Relaxed structures: P42/nmc ZrO2(101) on P63mc GaN(10-10)

3 cells of ZrO2(101) on 4 of GaN(10-10), with [10-1] along [1-210]; the film is strained by +0.7% and −3.9% in the plane and +2.8% along its normal. The learned potential PET-MAD placed the film on the substrate, for up to three pairs of terminations. DFT then relaxed up to 6 Å on each side of the interface, with the rest of the substrate held and the rest of the film rigid, and the same atoms of each slab alone.

The interface (56 Ga, 56 N, 84 O and 42 Zr atoms), relaxed in r2SCAN+rVV10:
238
Lattice="6.3647 0 0 0 10.3655 0 0 0 53.76" pbc="T T F"
N 0.001 3.224 7.175
N 3.183 3.224 7.175
N 0.001 8.407 7.175
N 3.183 8.407 7.175
Ga 3.181 5.015 7.439
Ga 6.364 5.015 7.439
Ga 3.181 10.198 7.439
Ga 6.364 10.198 7.439
Ga 1.593 2.605 7.98
Ga 4.775 2.605 7.98
Ga 1.593 7.788 7.98
Ga 4.775 7.788 7.98
N 1.591 0.658 8.054
N 4.773 0.658 8.054
N 1.591 5.841 8.054
N 4.773 5.841 8.054
N 1.592 3.223 9.9
N 4.774 3.223 9.9
N 1.592 8.406 9.9
N 4.774 8.406 9.9
Ga 1.59 5.163 9.954
Ga 4.773 5.163 9.954
Ga 1.59 10.346 9.954
Ga 4.773 10.346 9.954
N 3.181 0.646 10.818
N 6.363 0.646 10.818
Ga 0.001 2.606 10.808
Ga 3.184 2.606 10.808
N 3.181 5.829 10.818
N 6.363 5.829 10.818
Ga 0.001 7.788 10.808
Ga 3.184 7.788 10.808
Ga 0 0 12.656
Ga 3.182 0 12.656
N 0 3.23 12.656
N 3.182 3.23 12.656
Ga 0 5.183 12.656
Ga 3.182 5.183 12.656
N 0 8.413 12.656
N 3.182 8.413 12.656
N 1.591 0.639 13.575
N 4.774 0.639 13.575
Ga 1.591 2.591 13.575
Ga 4.774 2.591 13.575
N 1.591 5.822 13.575
N 4.774 5.822 13.575
Ga 1.591 7.774 13.575
Ga 4.774 7.774 13.575
Ga 1.591 0 15.412
Ga 4.774 0 15.412
N 1.591 3.23 15.412
N 4.774 3.23 15.412
Ga 1.591 5.183 15.412
Ga 4.774 5.183 15.412
N 1.591 8.413 15.412
N 4.774 8.413 15.412
N 0 0.639 16.331
N 3.182 0.639 16.331
Ga 0 2.591 16.331
Ga 3.182 2.591 16.331
N 0 5.822 16.331
N 3.182 5.822 16.331
Ga 0 7.774 16.331
Ga 3.182 7.774 16.331
Ga 0 0 18.168
Ga 3.182 0 18.168
N 0 3.23 18.168
N 3.182 3.23 18.168
Ga 0 5.183 18.168
Ga 3.182 5.183 18.168
N 0 8.413 18.168
N 3.182 8.413 18.168
N 1.591 0.639 19.087
N 4.774 0.639 19.087
Ga 1.591 2.591 19.087
Ga 4.774 2.591 19.087
N 1.591 5.822 19.087
N 4.774 5.822 19.087
Ga 1.591 7.774 19.087
Ga 4.774 7.774 19.087
Ga 1.593 0.005 20.926
N 1.582 3.226 20.924
N 4.762 3.237 20.911
Ga 1.6 5.18 20.924
Ga 4.779 5.193 20.928
N 1.586 8.417 20.92
N 4.765 8.408 20.93
Ga 4.777 10.36 20.926
N 3.195 0.633 21.835
N 6.362 0.632 21.841
Ga 3.178 2.583 21.814
Ga 6.344 2.578 21.808
N 0.022 5.819 21.829
N 3.182 5.818 21.843
Ga 3.168 7.763 21.829
Ga 6.362 7.766 21.824
N 6.298 3.232 23.649
Ga 0.079 0.006 23.709
N 3.174 3.244 23.66
Ga 3.268 5.194 23.709
Ga 6.344 5.183 23.688
N 0.002 8.426 23.671
N 3.127 8.411 23.688
Ga 3.136 10.364 23.694
Ga 1.55 2.561 24.447
Ga 4.728 2.52 24.482
N 4.827 5.879 24.549
Ga 1.548 7.676 24.509
Ga 4.754 7.753 24.49
N 4.791 0.583 24.584
N 1.622 0.688 24.585
N 1.624 5.737 24.612
O 1.297 3.403 26.179
O 4.591 8.651 26.262
O 4.43 2.493 26.412
O 1.244 7.638 26.411
Zr 4.771 0.336 26.672
Zr 1.651 5.418 26.718
O 3.629 5.638 27.026
O 0.326 0.392 27.203
O 2.893 0.374 27.637
Zr 1.593 2.058 27.7
Zr 4.815 7.213 27.732
Zr 4.686 3.965 27.784
O 6.166 5.512 27.757
Zr 1.577 9.081 27.782
O 2.667 3.73 28.328
O 2.97 7.738 28.438
O 6.178 2.587 28.518
O 6.14 8.624 28.591
O 4.74 0.412 29.729
O 4.685 4.03 29.832
O 4.771 6.931 29.792
O 1.901 1.942 29.892
O 1.827 9.208 29.992
O 1.82 5.616 30.071
Zr 5.92 2.091 30.534
Zr 2.719 3.867 30.63
Zr 2.822 7.289 30.612
Zr 5.984 9.097 30.619
Zr 2.958 0.399 30.733
Zr 5.992 5.583 30.845
O 0.519 3.774 31.249
O 0.479 7.362 31.317
O 0.375 0.431 31.363
O 4.042 2.166 31.535
O 4.063 8.971 31.514
O 4.011 5.571 31.63
O 2.541 0.401 32.762
O 2.541 3.856 32.762
O 2.541 7.311 32.762
O 6.175 2.121 33.089
O 6.175 5.576 33.089
O 6.175 9.031 33.089
Zr 3.854 2.124 33.647
Zr 3.854 5.579 33.647
Zr 3.854 9.034 33.647
Zr 0.681 0.394 33.726
Zr 0.681 3.849 33.726
Zr 0.681 7.304 33.726
O 4.712 0.398 34.299
O 4.712 3.853 34.299
O 4.712 7.309 34.299
O 1.992 2.122 34.61
O 1.992 5.577 34.61
O 1.992 9.032 34.61
O 0.482 0.401 35.803
O 0.482 3.856 35.803
O 0.482 7.311 35.803
O 4.116 2.121 36.13
O 4.116 5.576 36.13
O 4.116 9.031 36.13
Zr 1.796 2.124 36.688
Zr 1.796 5.579 36.688
Zr 1.796 9.034 36.688
Zr 4.987 0.394 36.767
Zr 4.987 3.849 36.767
Zr 4.987 7.304 36.767
O 2.653 0.398 37.34
O 2.653 3.853 37.34
O 2.653 7.309 37.34
O 6.298 2.122 37.651
O 6.298 5.577 37.651
O 6.298 9.032 37.651
O 4.789 0.401 38.844
O 4.789 3.856 38.844
O 4.789 7.311 38.844
O 2.058 2.121 39.171
O 2.058 5.576 39.171
O 2.058 9.031 39.171
Zr 6.103 2.124 39.729
Zr 6.103 5.579 39.729
Zr 6.103 9.034 39.729
Zr 2.929 0.394 39.807
Zr 2.929 3.849 39.807
Zr 2.929 7.304 39.807
O 0.595 0.398 40.381
O 0.595 3.853 40.381
O 0.595 7.309 40.381
O 4.24 2.122 40.692
O 4.24 5.577 40.692
O 4.24 9.032 40.692
O 2.737 0.395 41.876
O 2.737 3.85 41.876
O 2.737 7.305 41.876
O 6.321 2.124 42.172
O 6.321 5.579 42.172
O 6.321 9.034 42.172
Zr 0.854 0.396 42.768
Zr 3.978 2.123 42.799
Zr 0.854 3.851 42.768
Zr 3.978 5.578 42.799
Zr 0.854 7.306 42.768
Zr 3.978 9.033 42.799
O 4.882 0.396 43.439
O 4.882 3.851 43.439
O 4.882 7.306 43.439
O 2.101 2.123 43.68
O 2.101 5.578 43.68
O 2.101 9.033 43.68
O 0.635 0.395 44.827
O 0.635 3.85 44.827
O 0.635 7.305 44.827
O 4.159 2.12 45.145
O 4.159 5.575 45.145
O 4.159 9.031 45.145
Zr 5.172 0.391 45.702
Zr 5.172 3.847 45.702
Zr 5.172 7.302 45.702
Zr 1.856 2.121 45.8
Zr 1.856 5.577 45.8
Zr 1.856 9.032 45.8
O 2.707 0.395 46.526
O 2.707 3.85 46.526
O 2.707 7.305 46.526
O 6.261 2.124 46.632
O 6.261 5.579 46.632
O 6.261 9.034 46.632

The strained slab of P42/nmc ZrO2(101) alone (84 O and 42 Zr atoms), relaxed in r2SCAN+rVV10:
126
Lattice="6.3647 0 0 0 10.3655 0 0 0 33.6" pbc="T T F"
O 0.536 0.311 6.902
O 0.536 3.766 6.902
O 0.536 7.221 6.902
O 4.092 2.038 7
O 4.092 5.493 7
O 4.092 8.948 7
Zr 4.942 0.31 7.729
Zr 4.942 3.766 7.729
Zr 4.942 7.221 7.729
Zr 1.633 2.037 7.819
Zr 1.633 5.492 7.819
Zr 1.633 8.947 7.819
O 2.648 0.31 8.382
O 2.648 3.765 8.382
O 2.648 7.22 8.382
O 6.153 2.038 8.687
O 6.153 5.494 8.687
O 6.153 8.949 8.687
O 4.7 0.311 9.849
O 4.7 3.766 9.849
O 4.7 7.221 9.849
O 1.897 2.038 10.079
O 1.897 5.493 10.079
O 1.897 8.948 10.079
Zr 2.812 0.31 10.729
Zr 5.943 2.037 10.749
Zr 2.812 3.765 10.729
Zr 5.943 5.492 10.749
Zr 2.812 7.22 10.729
Zr 5.943 8.947 10.749
O 0.474 0.309 11.362
O 0.474 3.764 11.362
O 0.474 7.219 11.362
O 4.048 2.04 11.642
O 4.048 5.495 11.642
O 4.048 8.95 11.642
O 2.549 0.315 12.834
O 2.549 3.77 12.834
O 2.549 7.225 12.834
O 6.183 2.035 13.16
O 6.183 5.49 13.16
O 6.183 8.945 13.16
Zr 3.862 2.038 13.718
Zr 3.862 5.494 13.718
Zr 3.862 8.949 13.718
Zr 0.689 0.308 13.797
Zr 0.689 3.763 13.797
Zr 0.689 7.218 13.797
O 4.72 0.313 14.371
O 4.72 3.768 14.371
O 4.72 7.223 14.371
O 2 2.036 14.681
O 2 5.491 14.681
O 2 8.946 14.681
O 0.49 0.315 15.875
O 0.49 3.77 15.875
O 0.49 7.225 15.875
O 4.124 2.035 16.201
O 4.124 5.49 16.201
O 4.124 8.945 16.201
Zr 4.995 0.308 16.838
Zr 1.804 2.038 16.759
Zr 4.995 3.763 16.838
Zr 1.804 5.494 16.759
Zr 4.995 7.218 16.838
Zr 1.804 8.949 16.759
O 2.661 0.313 17.412
O 2.661 3.768 17.412
O 2.661 7.223 17.412
O 6.306 2.036 17.722
O 6.306 5.491 17.722
O 6.306 8.946 17.722
O 4.797 0.315 18.916
O 4.797 3.77 18.916
O 4.797 7.225 18.916
O 2.066 2.035 19.242
O 2.066 5.49 19.242
O 2.066 8.945 19.242
Zr 6.111 2.038 19.8
Zr 6.111 5.494 19.8
Zr 6.111 8.949 19.8
Zr 2.937 0.308 19.879
Zr 2.937 3.763 19.879
Zr 2.937 7.218 19.879
O 0.603 0.313 20.453
O 0.603 3.768 20.453
O 0.603 7.223 20.453
O 4.248 2.036 20.763
O 4.248 5.491 20.763
O 4.248 8.946 20.763
O 2.745 0.309 21.947
O 2.745 3.764 21.947
O 2.745 7.22 21.947
O 6.329 2.038 22.243
O 6.329 5.493 22.243
O 6.329 8.948 22.243
Zr 0.862 0.31 22.839
Zr 0.862 3.766 22.839
Zr 0.862 7.221 22.839
Zr 3.986 2.037 22.87
Zr 3.986 5.492 22.87
Zr 3.986 8.947 22.87
O 4.89 0.31 23.511
O 4.89 3.765 23.511
O 4.89 7.221 23.511
O 2.109 2.038 23.751
O 2.109 5.493 23.751
O 2.109 8.948 23.751
O 0.643 0.309 24.898
O 0.643 3.765 24.898
O 0.643 7.22 24.898
O 4.167 2.035 25.216
O 4.167 5.49 25.216
O 4.167 8.945 25.216
Zr 5.18 0.306 25.774
Zr 5.18 3.761 25.774
Zr 5.18 7.216 25.774
Zr 1.864 2.036 25.871
Zr 1.864 5.491 25.871
Zr 1.864 8.946 25.871
O 2.715 0.309 26.598
O 2.715 3.764 26.598
O 2.715 7.22 26.598
O 6.269 2.038 26.704
O 6.269 5.494 26.704
O 6.269 8.949 26.704
